Relaxed structures from a DFT study of these cases:
- a 2-atom Au cluster on bare wurtzite ZnO(10-10)
- a single Au adatom on bare wurtzite ZnO(10-10)
- a 3-atom Au cluster on bare wurtzite ZnO(10-10)
- a 4-atom Au cluster on bare wurtzite ZnO(10-10)
- a 5-atom Au cluster on bare wurtzite ZnO(10-10)
- a 6-atom Au cluster on bare wurtzite ZnO(10-10)

They can include metastable forms and reference structures, such as a clean host or a free molecule. Learned potentials proposed many of the starting structures, and made any amorphous part.

A slab (Au4O64Zn64), relaxed in r2SCAN+rVV10 with the first 64 atoms held:
132
Lattice="12.9027 0 0 0 10.3924 0 0 0 27.8" pbc="T T F"
O 1.607 1.972 2
O 4.833 1.972 2
O 8.059 1.972 2
O 11.284 1.972 2
O 1.607 7.168 2
O 4.833 7.168 2
O 8.059 7.168 2
O 11.284 7.168 2
Zn 1.607 0.163 2.344
Zn 4.833 0.163 2.344
Zn 8.059 0.163 2.344
Zn 11.284 0.163 2.344
Zn 1.607 5.359 2.344
Zn 4.833 5.359 2.344
Zn 8.059 5.359 2.344
Zn 11.284 5.359 2.344
Zn 3.22 2.578 2.815
Zn 6.446 2.578 2.815
Zn 9.671 2.578 2.815
Zn 12.897 2.578 2.815
Zn 3.22 7.774 2.815
Zn 6.446 7.774 2.815
Zn 9.671 7.774 2.815
Zn 12.897 7.774 2.815
O 3.22 4.541 2.964
O 6.446 4.541 2.964
O 9.671 4.541 2.964
O 12.897 4.541 2.964
O 3.22 9.737 2.964
O 6.446 9.737 2.964
O 9.671 9.737 2.964
O 12.897 9.737 2.964
O 3.22 1.941 4.765
O 6.446 1.941 4.765
O 9.671 1.941 4.765
O 12.897 1.941 4.765
O 3.22 7.137 4.765
O 6.446 7.137 4.765
O 9.671 7.137 4.765
O 12.897 7.137 4.765
Zn 3.22 5.179 4.878
Zn 6.446 5.179 4.878
Zn 9.671 5.179 4.878
Zn 12.897 5.179 4.878
Zn 3.22 10.376 4.878
Zn 6.446 10.376 4.878
Zn 9.671 10.376 4.878
Zn 12.897 10.376 4.878
Zn 1.607 2.556 5.675
Zn 4.833 2.556 5.675
Zn 8.059 2.556 5.675
Zn 11.284 2.556 5.675
Zn 1.607 7.752 5.675
Zn 4.833 7.752 5.675
Zn 8.059 7.752 5.675
Zn 11.284 7.752 5.675
O 1.607 4.53 5.758
O 4.833 4.53 5.758
O 8.059 4.53 5.758
O 11.284 4.53 5.758
O 1.607 9.726 5.758
O 4.833 9.726 5.758
O 8.059 9.726 5.758
O 11.284 9.726 5.758
O 4.854 7.124 7.54
O 1.592 1.931 7.556
O 4.83 1.93 7.559
O 8.075 1.941 7.558
O 11.289 1.927 7.567
Zn 1.603 5.152 7.65
Zn 4.819 5.162 7.632
Zn 8.057 5.178 7.625
Zn 11.278 5.167 7.64
O 1.593 7.123 7.555
O 8.056 7.14 7.564
O 11.267 7.141 7.582
Zn 1.585 10.35 7.628
Zn 4.83 10.343 7.641
Zn 8.091 10.354 7.627
Zn 11.308 10.339 7.651
Zn 3.211 2.57 8.432
Zn 6.449 2.568 8.423
Zn 9.681 2.573 8.449
Zn 3.237 7.765 8.426
Zn 12.898 2.569 8.46
O 3.219 4.521 8.546
O 6.452 4.53 8.533
Zn 6.439 7.796 8.48
Zn 9.642 7.787 8.49
Zn 12.9 7.767 8.467
O 3.196 9.727 8.505
O 6.47 9.752 8.494
O 9.655 4.538 8.567
O 12.881 4.53 8.563
O 0.007 9.731 8.6
O 9.692 9.749 8.562
O 3.173 1.9 10.338
O 6.474 1.933 10.336
O 3.269 7.101 10.263
O 6.413 7.169 10.345
O 0.014 1.898 10.381
O 9.674 1.944 10.38
Zn 6.335 5.22 10.397
O 12.884 7.134 10.384
O 9.626 7.154 10.4
Zn 3.192 10.315 10.429
Zn 6.507 10.325 10.433
Zn 3.246 5.165 10.506
Zn 9.696 5.205 10.46
Zn 12.874 5.168 10.505
Zn 9.687 10.339 10.509
Zn 0.037 10.316 10.558
Zn 4.815 2.65 10.949
Zn 8.057 2.706 10.996
Zn 11.312 2.728 10.983
Zn 1.61 2.779 10.977
Zn 11.259 7.942 11.007
Zn 1.658 7.776 11.07
O 4.856 9.809 11.144
Zn 4.807 7.906 11.248
O 4.843 4.466 11.303
O 11.254 4.542 11.324
O 1.602 4.586 11.308
O 8.016 4.563 11.328
Zn 7.993 7.884 11.273
O 8.081 9.748 11.321
O 1.646 9.662 11.418
O 11.302 9.756 11.352
Au 7.667 5.881 12.921
Au 3.046 8.52 13.113
Au 5.27 7.401 13.721
Au 7.726 7.761 14.598

A slab (Au4O64Zn64), relaxed in r2SCAN+rVV10 with the first 64 atoms held:
132
Lattice="12.9027 0 0 0 10.3924 0 0 0 27.8" pbc="T T F"
O 1.607 1.972 2
O 4.833 1.972 2
O 8.059 1.972 2
O 11.284 1.972 2
O 1.607 7.168 2
O 4.833 7.168 2
O 8.059 7.168 2
O 11.284 7.168 2
Zn 1.607 0.163 2.344
Zn 4.833 0.163 2.344
Zn 8.059 0.163 2.344
Zn 11.284 0.163 2.344
Zn 1.607 5.359 2.344
Zn 4.833 5.359 2.344
Zn 8.059 5.359 2.344
Zn 11.284 5.359 2.344
Zn 3.22 2.578 2.815
Zn 6.446 2.578 2.815
Zn 9.671 2.578 2.815
Zn 12.897 2.578 2.815
Zn 3.22 7.774 2.815
Zn 6.446 7.774 2.815
Zn 9.671 7.774 2.815
Zn 12.897 7.774 2.815
O 3.22 4.541 2.964
O 6.446 4.541 2.964
O 9.671 4.541 2.964
O 12.897 4.541 2.964
O 3.22 9.737 2.964
O 6.446 9.737 2.964
O 9.671 9.737 2.964
O 12.897 9.737 2.964
O 3.22 1.941 4.765
O 6.446 1.941 4.765
O 9.671 1.941 4.765
O 12.897 1.941 4.765
O 3.22 7.137 4.765
O 6.446 7.137 4.765
O 9.671 7.137 4.765
O 12.897 7.137 4.765
Zn 3.22 5.179 4.878
Zn 6.446 5.179 4.878
Zn 9.671 5.179 4.878
Zn 12.897 5.179 4.878
Zn 3.22 10.376 4.878
Zn 6.446 10.376 4.878
Zn 9.671 10.376 4.878
Zn 12.897 10.376 4.878
Zn 1.607 2.556 5.675
Zn 4.833 2.556 5.675
Zn 8.059 2.556 5.675
Zn 11.284 2.556 5.675
Zn 1.607 7.752 5.675
Zn 4.833 7.752 5.675
Zn 8.059 7.752 5.675
Zn 11.284 7.752 5.675
O 1.607 4.53 5.758
O 4.833 4.53 5.758
O 8.059 4.53 5.758
O 11.284 4.53 5.758
O 1.607 9.726 5.758
O 4.833 9.726 5.758
O 8.059 9.726 5.758
O 11.284 9.726 5.758
O 4.827 7.114 7.529
O 1.588 1.926 7.555
O 4.832 1.94 7.562
O 8.078 1.938 7.558
O 11.277 1.929 7.57
Zn 1.595 5.159 7.64
Zn 4.818 5.153 7.634
Zn 8.071 5.174 7.627
Zn 11.282 5.164 7.648
O 1.604 7.123 7.555
O 8.08 7.137 7.554
O 11.305 7.137 7.588
Zn 1.589 10.338 7.641
Zn 4.826 10.355 7.631
Zn 8.087 10.355 7.627
Zn 11.286 10.335 7.652
Zn 3.203 2.543 8.442
Zn 6.456 2.56 8.428
Zn 3.225 7.791 8.444
Zn 6.432 7.797 8.401
Zn 9.675 2.578 8.463
Zn 12.891 2.562 8.459
O 3.205 4.504 8.544
O 6.46 4.518 8.522
Zn 0.035 7.759 8.523
Zn 9.677 7.778 8.473
O 3.217 9.75 8.522
O 6.461 9.756 8.505
O 9.66 4.542 8.594
O 12.891 4.527 8.58
O 9.669 9.742 8.585
O 12.891 9.723 8.565
O 6.431 7.153 10.238
O 3.183 1.865 10.348
O 6.481 1.909 10.342
O 3.286 7.142 10.273
O 0.003 1.895 10.373
O 9.645 1.946 10.392
Zn 3.254 5.192 10.435
Zn 6.372 5.208 10.385
O 0.053 7.131 10.436
O 9.684 7.143 10.385
Zn 6.458 10.308 10.428
Zn 9.689 5.189 10.513
Zn 12.86 5.181 10.507
Zn 0.037 10.291 10.528
Zn 3.203 10.255 10.492
Zn 9.659 10.347 10.53
Zn 4.817 2.631 10.934
Zn 1.612 2.704 10.998
Zn 8.038 2.736 11.026
Zn 11.299 2.707 10.991
Zn 11.325 7.945 11.004
Zn 8.036 7.84 11.134
O 4.842 4.45 11.237
Zn 4.853 7.859 11.227
O 11.267 4.521 11.343
Zn 1.736 7.765 11.344
O 1.619 9.639 11.329
O 4.86 9.755 11.279
O 11.281 9.763 11.329
O 1.589 4.534 11.354
O 8.025 4.576 11.415
O 8.041 9.745 11.374
Au 7.282 5.996 12.898
Au 2.545 5.903 12.966
Au 6.861 8.532 13.336
Au 4.763 6.957 13.61

A slab (Au4O64Zn64), relaxed in r2SCAN+rVV10 with the first 64 atoms held:
132
Lattice="12.9027 0 0 0 10.3924 0 0 0 27.8" pbc="T T F"
O 1.607 1.972 2
O 4.833 1.972 2
O 8.059 1.972 2
O 11.284 1.972 2
O 1.607 7.168 2
O 4.833 7.168 2
O 8.059 7.168 2
O 11.284 7.168 2
Zn 1.607 0.163 2.344
Zn 4.833 0.163 2.344
Zn 8.059 0.163 2.344
Zn 11.284 0.163 2.344
Zn 1.607 5.359 2.344
Zn 4.833 5.359 2.344
Zn 8.059 5.359 2.344
Zn 11.284 5.359 2.344
Zn 3.22 2.578 2.815
Zn 6.446 2.578 2.815
Zn 9.671 2.578 2.815
Zn 12.897 2.578 2.815
Zn 3.22 7.774 2.815
Zn 6.446 7.774 2.815
Zn 9.671 7.774 2.815
Zn 12.897 7.774 2.815
O 3.22 4.541 2.964
O 6.446 4.541 2.964
O 9.671 4.541 2.964
O 12.897 4.541 2.964
O 3.22 9.737 2.964
O 6.446 9.737 2.964
O 9.671 9.737 2.964
O 12.897 9.737 2.964
O 3.22 1.941 4.765
O 6.446 1.941 4.765
O 9.671 1.941 4.765
O 12.897 1.941 4.765
O 3.22 7.137 4.765
O 6.446 7.137 4.765
O 9.671 7.137 4.765
O 12.897 7.137 4.765
Zn 3.22 5.179 4.878
Zn 6.446 5.179 4.878
Zn 9.671 5.179 4.878
Zn 12.897 5.179 4.878
Zn 3.22 10.376 4.878
Zn 6.446 10.376 4.878
Zn 9.671 10.376 4.878
Zn 12.897 10.376 4.878
Zn 1.607 2.556 5.675
Zn 4.833 2.556 5.675
Zn 8.059 2.556 5.675
Zn 11.284 2.556 5.675
Zn 1.607 7.752 5.675
Zn 4.833 7.752 5.675
Zn 8.059 7.752 5.675
Zn 11.284 7.752 5.675
O 1.607 4.53 5.758
O 4.833 4.53 5.758
O 8.059 4.53 5.758
O 11.284 4.53 5.758
O 1.607 9.726 5.758
O 4.833 9.726 5.758
O 8.059 9.726 5.758
O 11.284 9.726 5.758
O 11.279 1.919 7.528
O 1.627 1.942 7.553
O 4.851 1.942 7.588
O 8.054 1.928 7.554
Zn 8.04 5.144 7.64
Zn 1.635 5.16 7.628
Zn 11.278 5.16 7.631
O 1.626 7.135 7.558
O 4.825 7.127 7.57
O 8.038 7.124 7.556
O 11.283 7.137 7.562
Zn 1.619 10.371 7.627
Zn 4.83 10.361 7.648
Zn 8.046 10.357 7.639
Zn 11.27 10.35 7.634
Zn 4.835 5.141 7.651
Zn 9.677 2.598 8.441
Zn 12.883 2.602 8.404
Zn 9.654 7.741 8.441
Zn 0.004 7.758 8.427
Zn 3.223 2.583 8.474
Zn 6.484 2.566 8.52
O 0.009 4.561 8.505
O 9.667 4.556 8.521
Zn 3.223 7.776 8.462
Zn 6.44 7.761 8.459
O 0.008 9.717 8.523
O 9.656 9.701 8.542
O 3.219 4.547 8.582
O 6.439 4.53 8.564
O 3.208 9.741 8.594
O 6.439 9.725 8.58
O 12.881 1.959 10.241
O 9.734 1.946 10.268
O 0.027 7.108 10.34
O 9.632 7.067 10.349
Zn 12.823 0.014 10.388
O 3.229 1.95 10.385
O 6.5 1.937 10.432
Zn 0.005 5.114 10.431
O 3.195 7.145 10.39
O 6.453 7.098 10.375
Zn 9.705 10.389 10.431
Zn 6.487 5.1 10.527
Zn 9.652 5.064 10.49
Zn 3.209 5.153 10.526
Zn 3.236 10.388 10.513
Zn 6.407 10.38 10.506
Zn 11.267 7.831 10.935
Zn 4.87 2.751 11.004
Zn 1.586 7.929 11.025
Zn 4.846 7.908 10.992
Zn 8.062 7.907 11
Zn 1.582 2.65 11.139
Zn 11.3 2.665 11.226
O 11.292 9.649 11.237
Zn 8.183 2.575 11.328
O 8.069 4.447 11.326
O 4.83 4.57 11.329
O 11.307 4.56 11.275
O 4.815 9.721 11.344
O 1.591 4.555 11.368
O 8.04 9.738 11.353
O 1.574 9.769 11.411
Au 0.843 0.799 12.897
Au 9.002 0.714 12.964
Au 0.423 3.33 13.353
Au 11.223 1.759 13.608

A slab (Au4O64Zn64), relaxed in r2SCAN+rVV10 with the first 64 atoms held:
132
Lattice="12.9027 0 0 0 10.3924 0 0 0 27.8" pbc="T T F"
O 1.607 1.972 2
O 4.833 1.972 2
O 8.059 1.972 2
O 11.284 1.972 2
O 1.607 7.168 2
O 4.833 7.168 2
O 8.059 7.168 2
O 11.284 7.168 2
Zn 1.607 0.163 2.344
Zn 4.833 0.163 2.344
Zn 8.059 0.163 2.344
Zn 11.284 0.163 2.344
Zn 1.607 5.359 2.344
Zn 4.833 5.359 2.344
Zn 8.059 5.359 2.344
Zn 11.284 5.359 2.344
Zn 3.22 2.578 2.815
Zn 6.446 2.578 2.815
Zn 9.671 2.578 2.815
Zn 12.897 2.578 2.815
Zn 3.22 7.774 2.815
Zn 6.446 7.774 2.815
Zn 9.671 7.774 2.815
Zn 12.897 7.774 2.815
O 3.22 4.541 2.964
O 6.446 4.541 2.964
O 9.671 4.541 2.964
O 12.897 4.541 2.964
O 3.22 9.737 2.964
O 6.446 9.737 2.964
O 9.671 9.737 2.964
O 12.897 9.737 2.964
O 3.22 1.941 4.765
O 6.446 1.941 4.765
O 9.671 1.941 4.765
O 12.897 1.941 4.765
O 3.22 7.137 4.765
O 6.446 7.137 4.765
O 9.671 7.137 4.765
O 12.897 7.137 4.765
Zn 3.22 5.179 4.878
Zn 6.446 5.179 4.878
Zn 9.671 5.179 4.878
Zn 12.897 5.179 4.878
Zn 3.22 10.376 4.878
Zn 6.446 10.376 4.878
Zn 9.671 10.376 4.878
Zn 12.897 10.376 4.878
Zn 1.607 2.556 5.675
Zn 4.833 2.556 5.675
Zn 8.059 2.556 5.675
Zn 11.284 2.556 5.675
Zn 1.607 7.752 5.675
Zn 4.833 7.752 5.675
Zn 8.059 7.752 5.675
Zn 11.284 7.752 5.675
O 1.607 4.53 5.758
O 4.833 4.53 5.758
O 8.059 4.53 5.758
O 11.284 4.53 5.758
O 1.607 9.726 5.758
O 4.833 9.726 5.758
O 8.059 9.726 5.758
O 11.284 9.726 5.758
O 11.284 7.125 7.543
O 4.833 1.933 7.566
O 11.284 1.942 7.561
O 1.593 1.95 7.57
O 8.072 1.95 7.57
Zn 1.6 5.157 7.647
Zn 4.833 5.156 7.647
Zn 8.065 5.157 7.647
Zn 11.284 5.164 7.631
O 1.596 7.129 7.566
O 4.833 7.133 7.568
O 8.069 7.129 7.566
Zn 4.833 10.347 7.647
Zn 1.639 10.368 7.615
Zn 8.026 10.368 7.615
Zn 11.284 10.362 7.62
Zn 3.216 2.578 8.45
Zn 3.209 7.773 8.45
Zn 6.45 2.578 8.45
Zn 9.694 2.6 8.471
Zn 12.875 2.6 8.472
Zn 6.457 7.773 8.45
Zn 9.697 7.757 8.475
Zn 12.871 7.756 8.476
O 0.013 9.722 8.466
O 9.653 9.722 8.466
O 3.215 4.537 8.556
O 6.45 4.537 8.556
O 9.686 4.556 8.577
O 12.882 4.557 8.578
O 3.222 9.735 8.562
O 6.444 9.735 8.562
Zn 0.126 10.376 10.324
Zn 9.54 10.376 10.324
O 0 1.943 10.358
O 3.21 1.929 10.367
O 6.456 1.929 10.367
O 9.665 1.942 10.357
O 3.211 7.133 10.367
O 6.455 7.133 10.367
O 9.734 7.141 10.363
O 12.833 7.142 10.365
Zn 3.212 5.169 10.507
Zn 6.453 5.168 10.507
Zn 9.706 5.163 10.508
Zn 12.861 5.163 10.508
Zn 3.221 10.351 10.519
Zn 6.445 10.35 10.52
Zn 4.833 2.741 10.973
Zn 1.604 2.765 10.991
Zn 8.063 2.765 10.991
Zn 1.565 7.891 10.999
Zn 4.833 7.938 10.982
Zn 8.101 7.89 11
O 11.285 9.784 10.982
Zn 11.284 2.429 11.344
O 1.585 4.578 11.324
O 4.832 4.554 11.305
O 8.079 4.577 11.324
O 1.6 9.717 11.311
O 4.833 9.749 11.333
O 8.066 9.717 11.311
O 11.284 4.349 11.403
Zn 11.283 7.866 11.41
Au 11.279 0.224 12.869
Au 11.279 5.889 12.944
Au 11.267 8.164 14.096
Au 11.268 0.179 15.378

A slab (Au4O64Zn64), relaxed in PBEsol with the first 64 atoms held:
132
Lattice="12.9027 0 0 0 10.3924 0 0 0 27.8" pbc="T T F"
O 1.607 1.972 2
O 4.833 1.972 2
O 8.059 1.972 2
O 11.284 1.972 2
O 1.607 7.168 2
O 4.833 7.168 2
O 8.059 7.168 2
O 11.284 7.168 2
Zn 1.607 0.163 2.344
Zn 4.833 0.163 2.344
Zn 8.059 0.163 2.344
Zn 11.284 0.163 2.344
Zn 1.607 5.359 2.344
Zn 4.833 5.359 2.344
Zn 8.059 5.359 2.344
Zn 11.284 5.359 2.344
Zn 3.22 2.578 2.815
Zn 6.446 2.578 2.815
Zn 9.671 2.578 2.815
Zn 12.897 2.578 2.815
Zn 3.22 7.774 2.815
Zn 6.446 7.774 2.815
Zn 9.671 7.774 2.815
Zn 12.897 7.774 2.815
O 3.22 4.541 2.964
O 6.446 4.541 2.964
O 9.671 4.541 2.964
O 12.897 4.541 2.964
O 3.22 9.737 2.964
O 6.446 9.737 2.964
O 9.671 9.737 2.964
O 12.897 9.737 2.964
O 3.22 1.941 4.765
O 6.446 1.941 4.765
O 9.671 1.941 4.765
O 12.897 1.941 4.765
O 3.22 7.137 4.765
O 6.446 7.137 4.765
O 9.671 7.137 4.765
O 12.897 7.137 4.765
Zn 3.22 5.179 4.878
Zn 6.446 5.179 4.878
Zn 9.671 5.179 4.878
Zn 12.897 5.179 4.878
Zn 3.22 10.376 4.878
Zn 6.446 10.376 4.878
Zn 9.671 10.376 4.878
Zn 12.897 10.376 4.878
Zn 1.607 2.556 5.675
Zn 4.833 2.556 5.675
Zn 8.059 2.556 5.675
Zn 11.284 2.556 5.675
Zn 1.607 7.752 5.675
Zn 4.833 7.752 5.675
Zn 8.059 7.752 5.675
Zn 11.284 7.752 5.675
O 1.607 4.53 5.758
O 4.833 4.53 5.758
O 8.059 4.53 5.758
O 11.284 4.53 5.758
O 1.607 9.726 5.758
O 4.833 9.726 5.758
O 8.059 9.726 5.758
O 11.284 9.726 5.758
O 4.827 7.115 7.53
O 1.587 1.928 7.559
O 4.831 1.942 7.567
O 8.077 1.94 7.562
O 11.276 1.931 7.575
Zn 1.596 5.16 7.645
Zn 4.818 5.153 7.64
Zn 8.071 5.173 7.633
O 1.605 7.125 7.559
O 8.081 7.138 7.556
O 11.304 7.137 7.591
Zn 1.589 10.339 7.645
Zn 4.826 10.356 7.636
Zn 8.086 10.356 7.632
Zn 11.282 5.164 7.654
Zn 11.284 10.336 7.658
Zn 6.456 2.559 8.44
Zn 6.432 7.798 8.407
Zn 3.201 2.545 8.453
Zn 9.674 2.577 8.476
Zn 12.892 2.563 8.47
O 6.46 4.52 8.534
Zn 0.035 7.761 8.53
Zn 3.227 7.792 8.454
Zn 9.676 7.78 8.481
O 3.216 9.752 8.532
O 6.46 9.758 8.515
O 3.205 4.508 8.558
O 9.66 4.543 8.605
O 12.892 4.53 8.591
O 9.667 9.746 8.601
O 12.89 9.727 8.574
O 6.43 7.155 10.243
O 3.293 7.146 10.285
O 0.005 1.897 10.391
O 3.175 1.863 10.364
O 6.484 1.905 10.359
O 9.64 1.944 10.412
Zn 6.369 5.21 10.402
O 0.054 7.132 10.446
O 9.684 7.144 10.395
Zn 6.458 10.301 10.446
Zn 3.257 5.196 10.455
Zn 9.695 5.191 10.526
Zn 12.858 5.184 10.523
Zn 0.035 10.291 10.544
Zn 3.196 10.251 10.508
Zn 9.655 10.344 10.555
Zn 4.814 2.638 10.928
Zn 1.612 2.725 11.007
Zn 11.298 2.719 10.987
Zn 8.035 2.75 11.038
Zn 11.326 7.958 10.996
Zn 8.035 7.832 11.15
O 4.843 4.45 11.26
Zn 4.859 7.86 11.255
O 1.614 9.64 11.349
O 4.854 9.758 11.293
O 11.268 4.526 11.369
O 1.586 4.551 11.39
O 8.032 4.588 11.442
Zn 1.74 7.765 11.358
O 8.036 9.74 11.407
O 11.28 9.771 11.355
Au 7.258 5.992 12.9
Au 2.565 5.908 12.972
Au 6.858 8.533 13.333
Au 4.78 6.953 13.63

A slab (Au4O64Zn64), relaxed in rev-vdW-DF2 with the first 64 atoms held:
132
Lattice="12.9027 0 0 0 10.3924 0 0 0 27.8" pbc="T T F"
O 1.607 1.972 2
O 4.833 1.972 2
O 8.059 1.972 2
O 11.284 1.972 2
O 1.607 7.168 2
O 4.833 7.168 2
O 8.059 7.168 2
O 11.284 7.168 2
Zn 1.607 0.163 2.344
Zn 4.833 0.163 2.344
Zn 8.059 0.163 2.344
Zn 11.284 0.163 2.344
Zn 1.607 5.359 2.344
Zn 4.833 5.359 2.344
Zn 8.059 5.359 2.344
Zn 11.284 5.359 2.344
Zn 3.22 2.578 2.815
Zn 6.446 2.578 2.815
Zn 9.671 2.578 2.815
Zn 12.897 2.578 2.815
Zn 3.22 7.774 2.815
Zn 6.446 7.774 2.815
Zn 9.671 7.774 2.815
Zn 12.897 7.774 2.815
O 3.22 4.541 2.964
O 6.446 4.541 2.964
O 9.671 4.541 2.964
O 12.897 4.541 2.964
O 3.22 9.737 2.964
O 6.446 9.737 2.964
O 9.671 9.737 2.964
O 12.897 9.737 2.964
O 3.22 1.941 4.765
O 6.446 1.941 4.765
O 9.671 1.941 4.765
O 12.897 1.941 4.765
O 3.22 7.137 4.765
O 6.446 7.137 4.765
O 9.671 7.137 4.765
O 12.897 7.137 4.765
Zn 3.22 5.179 4.878
Zn 6.446 5.179 4.878
Zn 9.671 5.179 4.878
Zn 12.897 5.179 4.878
Zn 3.22 10.376 4.878
Zn 6.446 10.376 4.878
Zn 9.671 10.376 4.878
Zn 12.897 10.376 4.878
Zn 1.607 2.556 5.675
Zn 4.833 2.556 5.675
Zn 8.059 2.556 5.675
Zn 11.284 2.556 5.675
Zn 1.607 7.752 5.675
Zn 4.833 7.752 5.675
Zn 8.059 7.752 5.675
Zn 11.284 7.752 5.675
O 1.607 4.53 5.758
O 4.833 4.53 5.758
O 8.059 4.53 5.758
O 11.284 4.53 5.758
O 1.607 9.726 5.758
O 4.833 9.726 5.758
O 8.059 9.726 5.758
O 11.284 9.726 5.758
O 1.588 1.929 7.581
O 4.83 1.942 7.587
O 8.077 1.941 7.583
O 11.277 1.933 7.595
O 1.606 7.128 7.583
O 4.827 7.121 7.557
O 8.077 7.14 7.58
O 11.303 7.14 7.613
Zn 4.818 5.147 7.661
Zn 1.595 5.152 7.669
Zn 8.071 5.164 7.657
Zn 11.282 5.157 7.677
Zn 1.591 10.329 7.669
Zn 4.824 10.346 7.658
Zn 8.085 10.346 7.656
Zn 11.287 10.329 7.68
Zn 3.203 2.536 8.508
Zn 6.455 2.55 8.494
Zn 9.674 2.566 8.53
Zn 12.892 2.552 8.526
Zn 3.226 7.774 8.523
Zn 6.432 7.779 8.478
Zn 9.675 7.768 8.539
O 3.207 4.512 8.613
O 6.457 4.524 8.589
O 12.891 4.532 8.647
Zn 0.033 7.75 8.584
O 3.216 9.749 8.593
O 12.891 9.729 8.634
O 6.458 9.754 8.57
O 9.661 4.545 8.66
O 9.67 9.746 8.652
O 6.433 7.156 10.343
O 3.183 1.868 10.434
O 6.478 1.911 10.427
O 3.285 7.147 10.38
O -0.001 1.898 10.462
O 9.647 1.948 10.48
Zn 3.251 5.187 10.527
Zn 6.372 5.199 10.476
O 0.054 7.134 10.519
O 9.681 7.144 10.471
Zn 6.454 10.296 10.511
Zn 9.693 5.179 10.599
Zn 12.858 5.174 10.595
Zn 3.202 10.247 10.583
Zn 0.033 10.284 10.619
Zn 9.665 10.338 10.621
Zn 4.816 2.629 11.077
Zn 1.612 2.69 11.145
Zn 11.298 2.705 11.137
Zn 11.323 7.937 11.144
Zn 8.035 2.716 11.174
Zn 8.039 7.836 11.274
O 4.841 4.462 11.378
Zn 4.857 7.858 11.369
O 4.859 9.766 11.412
O 1.588 4.537 11.484
O 11.267 4.532 11.487
O 8.025 4.576 11.542
Zn 1.729 7.77 11.477
O 1.617 9.658 11.468
O 8.038 9.758 11.496
O 11.281 9.768 11.475
Au 2.532 5.903 13.128
Au 7.293 5.981 13.06
Au 6.902 8.545 13.523
Au 4.764 6.977 13.793

A slab (Au4O64Zn64), relaxed in PBEsol with the first 64 atoms held:
132
Lattice="12.9027 0 0 0 10.3924 0 0 0 27.8" pbc="T T F"
O 1.607 1.972 2
O 4.833 1.972 2
O 8.059 1.972 2
O 11.284 1.972 2
O 1.607 7.168 2
O 4.833 7.168 2
O 8.059 7.168 2
O 11.284 7.168 2
Zn 1.607 0.163 2.344
Zn 4.833 0.163 2.344
Zn 8.059 0.163 2.344
Zn 11.284 0.163 2.344
Zn 1.607 5.359 2.344
Zn 4.833 5.359 2.344
Zn 8.059 5.359 2.344
Zn 11.284 5.359 2.344
Zn 3.22 2.578 2.815
Zn 6.446 2.578 2.815
Zn 9.671 2.578 2.815
Zn 12.897 2.578 2.815
Zn 3.22 7.774 2.815
Zn 6.446 7.774 2.815
Zn 9.671 7.774 2.815
Zn 12.897 7.774 2.815
O 3.22 4.541 2.964
O 6.446 4.541 2.964
O 9.671 4.541 2.964
O 12.897 4.541 2.964
O 3.22 9.737 2.964
O 6.446 9.737 2.964
O 9.671 9.737 2.964
O 12.897 9.737 2.964
O 3.22 1.941 4.765
O 6.446 1.941 4.765
O 9.671 1.941 4.765
O 12.897 1.941 4.765
O 3.22 7.137 4.765
O 6.446 7.137 4.765
O 9.671 7.137 4.765
O 12.897 7.137 4.765
Zn 3.22 5.179 4.878
Zn 6.446 5.179 4.878
Zn 9.671 5.179 4.878
Zn 12.897 5.179 4.878
Zn 3.22 10.376 4.878
Zn 6.446 10.376 4.878
Zn 9.671 10.376 4.878
Zn 12.897 10.376 4.878
Zn 1.607 2.556 5.675
Zn 4.833 2.556 5.675
Zn 8.059 2.556 5.675
Zn 11.284 2.556 5.675
Zn 1.607 7.752 5.675
Zn 4.833 7.752 5.675
Zn 8.059 7.752 5.675
Zn 11.284 7.752 5.675
O 1.607 4.53 5.758
O 4.833 4.53 5.758
O 8.059 4.53 5.758
O 11.284 4.53 5.758
O 1.607 9.726 5.758
O 4.833 9.726 5.758
O 8.059 9.726 5.758
O 11.284 9.726 5.758
O 11.284 7.126 7.548
O 1.591 1.95 7.574
O 4.833 1.932 7.568
O 8.075 1.95 7.574
O 11.284 1.944 7.566
Zn 11.284 5.161 7.639
O 1.595 7.129 7.569
O 4.833 7.131 7.57
O 8.071 7.129 7.569
Zn 4.833 10.346 7.65
Zn 1.636 10.366 7.622
Zn 8.029 10.366 7.622
Zn 11.284 10.364 7.624
Zn 1.598 5.155 7.653
Zn 4.833 5.154 7.651
Zn 8.068 5.155 7.653
Zn 3.215 2.578 8.456
Zn 6.45 2.578 8.456
Zn 9.694 2.6 8.485
Zn 12.874 2.6 8.486
Zn 3.209 7.772 8.456
Zn 6.456 7.772 8.456
Zn 9.698 7.755 8.488
Zn 12.87 7.755 8.488
O 0.009 9.723 8.481
O 9.656 9.723 8.481
O 3.215 4.538 8.565
O 6.45 4.538 8.565
O 9.686 4.558 8.594
O 12.882 4.559 8.594
O 3.222 9.735 8.569
O 6.444 9.735 8.569
Zn 0.128 10.374 10.345
Zn 9.539 10.374 10.345
O 0 1.94 10.376
O 3.212 1.926 10.377
O 6.454 1.926 10.377
O 9.666 1.94 10.375
O 3.214 7.129 10.375
O 6.452 7.129 10.376
O 9.735 7.141 10.379
O 12.832 7.141 10.38
Zn 3.213 5.166 10.522
Zn 6.453 5.166 10.522
Zn 9.707 5.162 10.536
Zn 12.861 5.162 10.536
Zn 3.223 10.35 10.532
Zn 6.442 10.35 10.532
Zn 1.606 2.777 10.983
Zn 4.833 2.756 10.965
Zn 8.06 2.777 10.983
Zn 1.567 7.902 10.989
Zn 8.098 7.902 10.989
Zn 4.833 7.952 10.974
O 11.285 9.786 11.018
O 4.833 4.561 11.331
O 1.606 9.723 11.333
O 8.06 9.723 11.333
Zn 11.284 2.414 11.379
O 11.284 4.342 11.437
O 1.59 4.582 11.351
O 8.076 4.582 11.351
Zn 11.284 7.862 11.443
O 4.833 9.756 11.358
Au 11.281 0.195 12.906
Au 11.279 5.883 12.957
Au 11.282 8.148 14.125
Au 11.265 0.115 15.418
